Relaxed surfaces of Mg3B7O13Cl (F-43c)

Miller indices refer to the conventional cell with roughly a = 12.0 Å. A slab's termination, or an adsorbate's site, needn't be the most stable one. Unless it was free, the lattice is the bulk crystal's, which may come from another functional.

A (110) slab (42 B, 6 Cl, 18 Mg and 78 O atoms), relaxed in r2SCAN with the first 54 atoms held:
144
Lattice="8.5213 0 0 0 12.0509 0 0 0 26.8025" pbc="T T F"
O 6.146 0.239 11.121
O 7.517 2.178 11.082
O 2.376 6.265 11.121
O 1.004 8.204 11.082
O 0.666 3.847 11.421
O 7.855 9.873 11.421
O 1.71 1.181 11.787
B 0 5.056 11.787
O 6.812 7.207 11.787
B 0 11.082 11.787
O 7.15 4.844 12.126
O 1.371 10.87 12.126
O 4.966 5.786 12.301
O 3.556 11.812 12.301
B 2.13 0 12.546
B 6.391 0 12.546
Mg 2.13 3.013 12.546
Mg 6.391 3.013 12.546
B 2.13 6.025 12.546
B 6.391 6.025 12.546
Mg 2.13 9.038 12.546
Mg 6.391 9.038 12.546
O 0.705 5.786 12.792
O 7.816 11.812 12.792
O 2.89 4.844 12.967
O 5.632 10.87 12.967
O 5.97 1.181 13.306
B 4.261 5.056 13.306
O 2.551 7.207 13.306
B 4.261 11.082 13.306
O 4.927 3.847 13.672
O 3.595 9.873 13.672
O 1.885 0.239 13.972
O 3.256 2.178 14.011
O 6.636 6.265 13.972
O 5.265 8.204 14.011
Mg 0 0 14.677
O 4.261 0 14.677
B 2.89 0.969 14.677
B 5.631 0.969 14.677
Cl 0 3.013 14.677
B 4.261 3.013 14.677
Mg 0 6.025 14.677
O 4.261 6.025 14.677
B 2.89 6.995 14.677
B 5.631 6.995 14.677
Cl 0 9.038 14.677
B 4.261 9.038 14.677
O 5.265 2.178 15.343
O 3.256 8.204 15.343
O 6.636 0.239 15.382
O 1.885 6.265 15.382
O 3.595 3.847 15.681
O 4.927 9.873 15.681
O 2.573 1.007 7.445
O 3.677 3.579 7.443
O 5.949 7.032 7.445
O 4.845 9.605 7.443
B 4.282 4.638 7.88
O 5.652 4.677 7.949
O 7.831 5.673 7.92
O 2.869 10.702 7.949
B 4.239 10.663 7.88
O 0.69 11.698 7.92
Mg 2.159 2.681 8.11
B 6.409 5.991 8.145
Mg 6.363 8.707 8.11
B 2.113 12.016 8.145
O 1.401 4.728 8.515
O 7.12 10.754 8.515
O 3.582 5.719 8.559
B 2.215 5.827 8.633
O 4.939 11.745 8.559
B 6.307 11.852 8.633
B 8.497 4.817 8.66
B 0.024 10.843 8.66
Mg 6.151 2.977 8.778
Mg 2.37 9.002 8.778
O 6.796 1.046 9.022
O 1.726 7.071 9.022
O 7.9 3.752 9.327
O 0.621 9.777 9.327
O 2.318 0.153 9.724
O 6.204 6.179 9.724
O 1.027 2.146 9.753
O 7.495 8.172 9.753
B 1.332 0.896 10.41
B 0.054 2.983 10.41
B 7.189 6.922 10.41
B 8.468 9.008 10.41
O 8.497 0.052 10.523
Mg 4.157 0.294 10.46
B 7.264 0.892 10.485
O 0.024 6.077 10.523
Mg 4.364 6.319 10.46
B 1.258 6.918 10.485
Cl 4.394 2.856 10.566
Cl 4.127 8.881 10.566
B 4.25 5.071 15.997
B 4.271 11.097 15.997
O 2.533 1.189 16.059
O 5.988 7.215 16.059
O 5.627 4.856 16.364
O 2.895 10.881 16.364
O 7.808 5.725 16.57
O 0.713 11.75 16.57
B 6.371 0.016 16.834
Mg 6.317 3.024 16.794
B 2.15 6.041 16.834
B 6.394 6.008 16.762
Mg 2.205 9.049 16.794
B 2.128 12.033 16.762
Mg 2.333 3.044 17.045
O 3.572 5.793 17.002
Mg 6.189 9.069 17.045
O 4.949 11.818 17.002
O 1.395 4.856 17.302
O 7.126 10.881 17.302
O 6.695 1.219 17.618
O 1.826 7.244 17.618
B 0.018 5.056 17.676
B 8.503 11.081 17.676
O 7.88 3.738 17.94
O 0.642 9.763 17.94
O 2.388 0.28 18.259
O 6.134 6.306 18.259
O 1.006 2.151 18.608
O 7.515 8.177 18.608
B 1.15 0.75 18.693
Cl 4.235 3.225 18.72
B 7.371 6.776 18.693
Cl 4.286 9.251 18.72
B 8.243 2.711 18.778
Mg 4.304 5.65 18.826
B 0.278 8.736 18.778
Mg 4.218 11.676 18.826
O 8.384 5.918 18.873
O 0.137 11.943 18.873
B 6.538 1.178 19.073
B 1.983 7.204 19.073
O 7.359 2.166 19.638
O 1.163 8.192 19.638
O 5.667 0.436 19.693
O 2.854 6.462 19.693

A (331) slab (56 B, 8 Cl, 24 Mg and 104 O atoms), relaxed in r2SCAN with the first 81 atoms held:
192
Lattice="8.5213 0 0 4.2606 18.5717 0 0 0 27.2973" pbc="T T F"
O 4.927 8.862 11.307
O 3.256 0.99 11.446
O 3.256 7.16 11.36
B 4.261 10.123 11.386
B 8.521 16.336 11.483
O 9.226 10.951 11.719
O 1.885 5.282 11.843
O 2.89 9.995 11.765
B 4.261 1.955 11.903
Cl 8.521 1.955 11.903
B 6.391 11.241 11.903
B 10.652 11.241 11.903
O 6.146 17.665 11.853
O 7.855 15.243 12.116
O 4.966 11.064 12.197
O 5.97 6.352 12.275
O 6.812 12.565 12.371
B 7.151 18.538 12.372
B 9.892 18.538 12.372
Mg 2.13 8.308 12.594
Mg 6.391 8.308 12.594
O 7.15 10.188 12.584
Mg 4.261 17.594 12.594
O 8.521 17.594 12.594
O 5.265 1.296 12.743
O 3.595 2.997 12.689
B 4.261 4.258 12.768
O 9.526 13.697 12.829
B 8.521 10.472 12.865
O 5.632 4.13 13.147
O 7.816 5.087 13.102
O 10.897 11.801 13.235
O 10.897 17.989 13.226
B 2.13 5.376 13.285
B 6.391 5.376 13.285
Cl 4.261 14.662 13.285
B 8.521 14.662 13.285
O 9.187 9.379 13.499
O 3.556 5.199 13.579
O 2.551 0.487 13.658
O 1.71 6.7 13.753
B 7.151 12.673 13.754
B 9.892 12.673 13.754
Mg 2.13 2.444 13.977
Mg 6.391 2.444 13.977
O 1.371 4.323 13.966
Mg 4.261 11.729 13.977
O 8.521 11.729 13.977
O 7.517 14.003 14.125
O 9.187 15.704 14.072
B 8.521 4.607 14.247
O 7.517 7.832 14.211
B 8.521 16.965 14.151
O 7.15 16.837 14.529
O 4.966 17.794 14.484
O 6.146 5.936 14.618
O 6.146 12.124 14.608
Cl 4.261 8.797 14.668
B 8.521 8.797 14.668
B 6.391 18.083 14.668
B 10.652 18.083 14.668
O 7.855 3.514 14.881
O 10.231 13.194 15.04
O 9.226 17.906 14.961
O 6.812 0.835 15.136
B 7.151 6.808 15.137
B 9.892 6.808 15.137
O 11.411 17.03 15.348
Mg 4.261 5.865 15.359
O 8.521 5.865 15.359
Mg 6.391 15.151 15.359
Mg 10.652 15.151 15.359
O 9.526 8.138 15.507
O 7.855 9.84 15.454
B 8.521 11.101 15.533
O 1.004 1.967 15.593
B 4.261 17.314 15.629
O 9.892 10.972 15.912
O 3.556 11.929 15.866
O 2.376 0.071 16
O 2.376 6.259 15.99
O 9.974 9.056 7.424
O 3.616 9.858 7.495
B 8.637 8.834 7.745
B 2.319 9.983 7.927
O 6.779 5.203 7.959
O 8.351 7.577 7.988
O 7.85 9.962 7.958
B 6.47 10.079 8.083
O 5.699 8.914 8.192
O 5.964 11.307 8.223
B 4.3 9.066 8.361
Mg 6.593 6.925 8.581
O 0.636 1.894 8.705
O 3.309 12.7 8.689
O 4.948 3.978 8.839
B 8.528 3 8.939
B 6.363 4.347 8.908
Mg 1.716 7.275 8.949
O 7.152 3.052 9.012
O 10.463 10.783 8.961
O 3.597 8.273 9.239
O 9.215 4.2 9.403
B 4.128 13.52 9.373
Cl 8.544 13.595 9.431
O 6.016 17.948 9.432
B 2.061 4.295 9.508
O 2.548 5.592 9.607
B 3.005 11.635 9.589
B 5.569 11.602 9.577
O 2.872 3.207 9.679
Mg 2.04 1.18 9.78
B 4.301 3.342 9.796
O 5.341 13.062 9.798
O 3.572 14.712 9.847
O 4.268 10.84 9.91
Mg 8.578 11.245 9.865
O 5.275 6.847 10.082
Mg 6.701 1.668 10.313
B 4.344 15.78 10.305
O 6.612 4.944 10.426
O 6.629 11.152 10.443
O 5.651 15.718 10.412
O 7.878 16.79 10.36
B 6.499 17.182 10.414
B 4.299 7.778 10.55
O 4.927 2.464 10.677
O 12.127 16.899 10.717
Cl 8.699 7.727 10.833
O 11.016 12.18 10.83
B 10.767 17.07 10.866
B 5.602 5.766 11.007
O 10.336 18.383 10.961
B 3.005 5.767 11.084
Mg 6.622 14.113 11.079
Mg 10.376 14.056 11.081
O 9.962 16.037 11.175
O 4.248 4.963 11.278
Mg 8.433 5.054 11.257
Cl 4.238 2.839 15.668
B 10.662 12.175 16.025
B 8.559 2.907 16.066
B 6.399 12.23 16.092
O 7.834 12.054 16.313
O 4.919 16.172 16.269
O 6.753 7.269 16.459
Mg 4.258 0.236 16.639
B 1.373 0.922 16.631
B 7.197 0.871 16.591
O 6.054 13.587 16.56
O 12.743 18.545 16.667
O 9.231 3.961 16.849
O 5.648 11.186 16.776
O 7.608 2.242 16.898
Mg 6.518 9.298 16.934
Mg 10.437 9.244 16.97
B 8.532 5.16 17.055
B 4.276 11.482 17.101
Cl 8.67 15.51 17.058
O 11.787 14.744 17.211
O 4.961 5.84 17.267
B 4.513 15.375 17.32
O 5.998 0.698 17.407
O 7.175 5.035 17.388
O 10.44 12.83 17.384
B 6.387 6.222 17.482
B 2.153 6.355 17.463
O 3.578 10.329 17.641
O 9.228 6.165 17.748
B 3.148 13.412 17.667
O 1.888 1.426 17.805
Mg 6.012 2.735 17.809
Mg 8.545 13.18 17.795
Mg 2.325 3.259 17.882
O 2.577 7.621 17.941
B 6.097 13.864 18.021
B 4.2 4.962 18.071
O 2.839 5.186 18.062
O 4.169 12.643 18.057
O 5.364 15.029 18.294
O 4.563 3.753 18.526
O 5.231 8.86 18.52
Cl 8.435 9.585 18.521
B 3.981 9.506 18.684
O 6.503 6.889 18.838
O 6.968 13.292 18.799
B 5.289 7.56 19.117
Mg 8.664 7.262 19.293
B 2.847 7.715 19.586
O 3.133 9.185 19.647
O 4.231 7.036 19.719
O 1.776 7.233 20.24

A (111) slab (28 B, 4 Cl, 12 Mg and 52 O atoms), relaxed in r2SCAN with the first 37 atoms held:
96
Lattice="8.5213 0 0 -4.2606 7.3796 0 0 0 26.9953" pbc="T T F"
O 4.927 1.261 11.039
O 2.89 2.482 11.039
O 4.966 3.636 11.039
O -1.371 2.968 11.726
O 2.376 4.708 11.726
O -1.004 7.083 11.726
B 0 3.337 11.881
B -1.371 5.711 11.881
B 1.371 5.711 11.881
Mg 2.13 1.23 12.44
Mg 6.391 1.23 12.44
O 0 4.92 12.44
Mg 4.261 4.92 12.44
O 0.666 2.561 12.878
O -2.376 5.522 12.878
O 1.71 6.676 12.878
O 1.71 0.173 14.118
O 7.517 1.394 14.118
B 0 4.92 14.119
O 3.556 5.813 14.118
B 0 2.46 14.18
Cl 4.261 2.46 14.18
B -2.13 6.15 14.18
B 2.13 6.15 14.18
O -0.666 3.721 14.518
O 1.371 4.942 14.518
O -0.705 6.096 14.518
O 1.004 2.163 15.205
O -2.89 5.428 15.205
O 1.885 7.168 15.205
B 1.371 0.791 15.359
B 7.151 0.791 15.359
B 4.261 5.797 15.359
O 0 0 15.919
Mg 4.261 0 15.919
Mg -2.13 3.69 15.919
Mg 2.13 3.69 15.919
O 3.511 0.805 7.107
O 6.069 2.638 7.107
O 3.202 3.937 7.107
O -0.651 1.201 7.372
O 3.546 6.215 7.372
O -2.895 7.343 7.372
B 0 0 7.461
B 2.238 1.051 7.45
B 6.492 1.413 7.45
B 4.052 4.916 7.45
Cl 0 4.92 7.605
O 5.683 0.51 8.089
O 1.861 2.204 8.089
O 5.239 4.667 8.089
B 4.28 0.944 8.311
B 2.938 3.201 8.311
B 5.564 3.234 8.311
O 4.261 2.46 8.691
Mg 0.012 2.756 8.878
Mg -1.88 5.991 8.878
Mg 1.868 6.012 8.878
O 3.649 0.147 9.347
O 6.57 3.087 9.347
O 2.563 4.147 9.347
Cl 0 0 10.16
O 0.719 3.362 10.618
O -1.709 5.076 10.618
O 0.99 6.321 10.618
B -2.12 3.68 10.71
B 2.134 3.703 10.71
B -0.013 7.376 10.71
B 4.261 2.46 10.981
O 2.374 0.631 16.327
O 6.788 1.741 16.327
O 3.62 5.008 16.327
Cl 0 4.92 17.302
O 4.947 0.832 17.576
O 2.508 2.68 17.576
O 5.328 3.868 17.576
B 6.344 1.157 17.695
B 2.091 1.307 17.695
B 4.347 4.915 17.695
B 0 0 17.801
O 0.642 1.231 18.017
O -3.515 6.208 18.017
O 2.873 7.32 18.017
O 2.803 0.576 18.685
O 6.621 2.14 18.685
O 3.358 4.664 18.685
B 4.219 0.839 18.921
B 5.685 3.235 18.921
B 2.877 3.306 18.921
Mg -0.104 2.874 19.178
Mg 1.824 5.852 19.178
Mg -1.719 6.033 19.178
O 4.261 2.46 19.331
O 1.692 3.474 19.699
O -2.098 4.178 19.699
O 0.406 7.107 19.699

A (311) slab (42 B, 6 Cl, 18 Mg and 78 O atoms), relaxed in r2SCAN with the first 58 atoms held:
144
Lattice="8.5213 0 0 -4.2606 14.1309 0 0 0 25.3962" pbc="T T F"
O 1.371 1.043 10.61
Mg 0 3.854 10.63
O 4.261 3.854 10.63
Mg -2.13 10.919 10.63
Mg 2.13 10.919 10.63
O 6.636 4.594 10.714
O -1.71 6.971 10.793
O -1.004 9.239 10.76
B 4.261 2.201 10.922
O 5.632 1.804 10.969
O 3.595 14.111 11.212
B 2.13 5.781 11.538
B 6.391 5.781 11.538
Cl 0 12.846 11.538
B 4.261 12.846 11.538
B -1.371 8.121 11.57
B 1.371 8.121 11.57
O 0.705 5.457 11.65
O 4.966 5.901 11.859
O 2.376 7.172 11.929
O 1.71 9.452 11.963
O 3.256 11.888 12.009
B 4.261 4.68 12.091
O 3.595 2.016 12.172
Mg 2.13 0.642 12.447
Mg 6.391 0.642 12.447
O 2.89 4.897 12.427
O 0 7.708 12.447
Mg 4.261 7.708 12.447
O -2.376 8.448 12.531
O -2.551 10.825 12.61
O -3.256 13.093 12.577
B 0 6.055 12.739
O -1.371 5.658 12.786
O 4.927 3.834 13.029
Cl 0 2.569 13.355
B 4.261 2.569 13.355
B -2.13 9.635 13.355
B 2.13 9.635 13.355
B -2.89 11.975 13.387
B 2.89 11.975 13.387
O 3.556 9.311 13.467
O -0.705 9.754 13.676
O 1.885 11.026 13.746
O 5.265 1.611 13.826
O 2.551 13.306 13.779
B 0 8.534 13.908
O 0.666 5.87 13.989
O 1.371 8.751 14.244
Mg 2.13 4.496 14.263
Mg 6.391 4.496 14.263
Mg 0 11.562 14.263
O 4.261 11.562 14.263
O -1.885 12.302 14.347
O 2.551 0.548 14.427
O 3.256 2.816 14.394
O 5.632 9.512 14.603
B 4.261 9.909 14.555
O 2.453 13.341 7.07
O -0.002 0.516 7.722
B 7.203 0.276 7.827
O 3.543 6.68 7.837
B 1.319 0.647 7.932
O 4.915 11.941 7.933
O -1.981 13.681 7.891
B 1.995 12.517 8.039
B -2.348 12.367 8.128
Cl 0.049 5.227 8.159
O 0.604 12.468 8.16
O 1.851 1.798 8.278
B 4.044 5.539 8.27
O 3.318 4.342 8.393
O -0.644 8.375 8.493
Mg 4.254 0.291 8.631
O 6.271 0.796 8.706
O -1.445 11.486 8.725
Mg -1.676 6.782 8.829
Mg 1.819 6.82 8.764
B -0.055 11.377 8.757
O 5.338 5.433 8.87
O 5.976 3.116 8.993
O 2.778 11.986 9.026
B 4.213 11.756 9.13
O 0.605 10.41 9.341
B -0.113 8.845 9.643
Cl 4.232 9.712 9.573
B 2.166 2.005 9.682
B 6.399 2.026 9.724
B 2.904 4.297 9.731
B 5.645 4.274 9.718
O 3.556 1.593 9.837
O 7.839 2.056 10.08
O 1.899 3.318 10.097
O 1.032 8.085 10.147
O 2.537 5.593 10.174
O -3.644 12.31 10.26
B 0.008 1.02 10.628
Cl 4.459 6.368 14.815
O -0.697 7.684 14.816
B 5.63 1.714 15.206
B -0.02 6.435 15.2
B -2.127 13.488 15.209
B 2.084 13.494 15.2
B 2.904 1.739 15.262
O 0.663 13.12 15.313
O 6.07 3.01 15.537
O 6.6 0.735 15.566
O -3.563 13.662 15.553
O -0.965 5.457 15.665
O 3.644 9.667 15.788
B 4.21 12.501 15.91
Mg -0.024 1.421 16.055
O 4.205 1.468 16.066
O 2.829 12.629 16.065
O 1.85 2.163 16.163
O 1.036 6.803 16.171
Mg -2.167 8.311 16.157
O 2.045 4.625 16.263
O -1.402 13.163 16.462
Mg 2.254 8.473 16.608
B 0 13.165 16.585
B 1.967 5.948 16.731
Cl 0.053 10.099 16.738
O 4.719 11.67 16.869
B 6.372 3.204 17.027
B 2.175 3.331 17.121
B -1.436 5.578 17.118
B 4.225 10.132 17.112
B 4.393 2.274 17.245
O -0.726 2.924 17.198
O 6.019 4.547 17.312
Mg -1.991 11.266 17.311
O 6.445 6.818 17.364
O 5.494 9.577 17.425
Mg 4.697 5.932 17.491
O 2.895 6.6 17.472
O 3.504 3.197 17.602
Mg 2.02 11.63 17.617
O 0.571 12.894 17.738
O 5.625 2.227 17.773
B 0.064 3.884 17.852
O 3.064 10.052 17.936
O -0.317 5.165 17.98
O 1.292 3.424 18.205
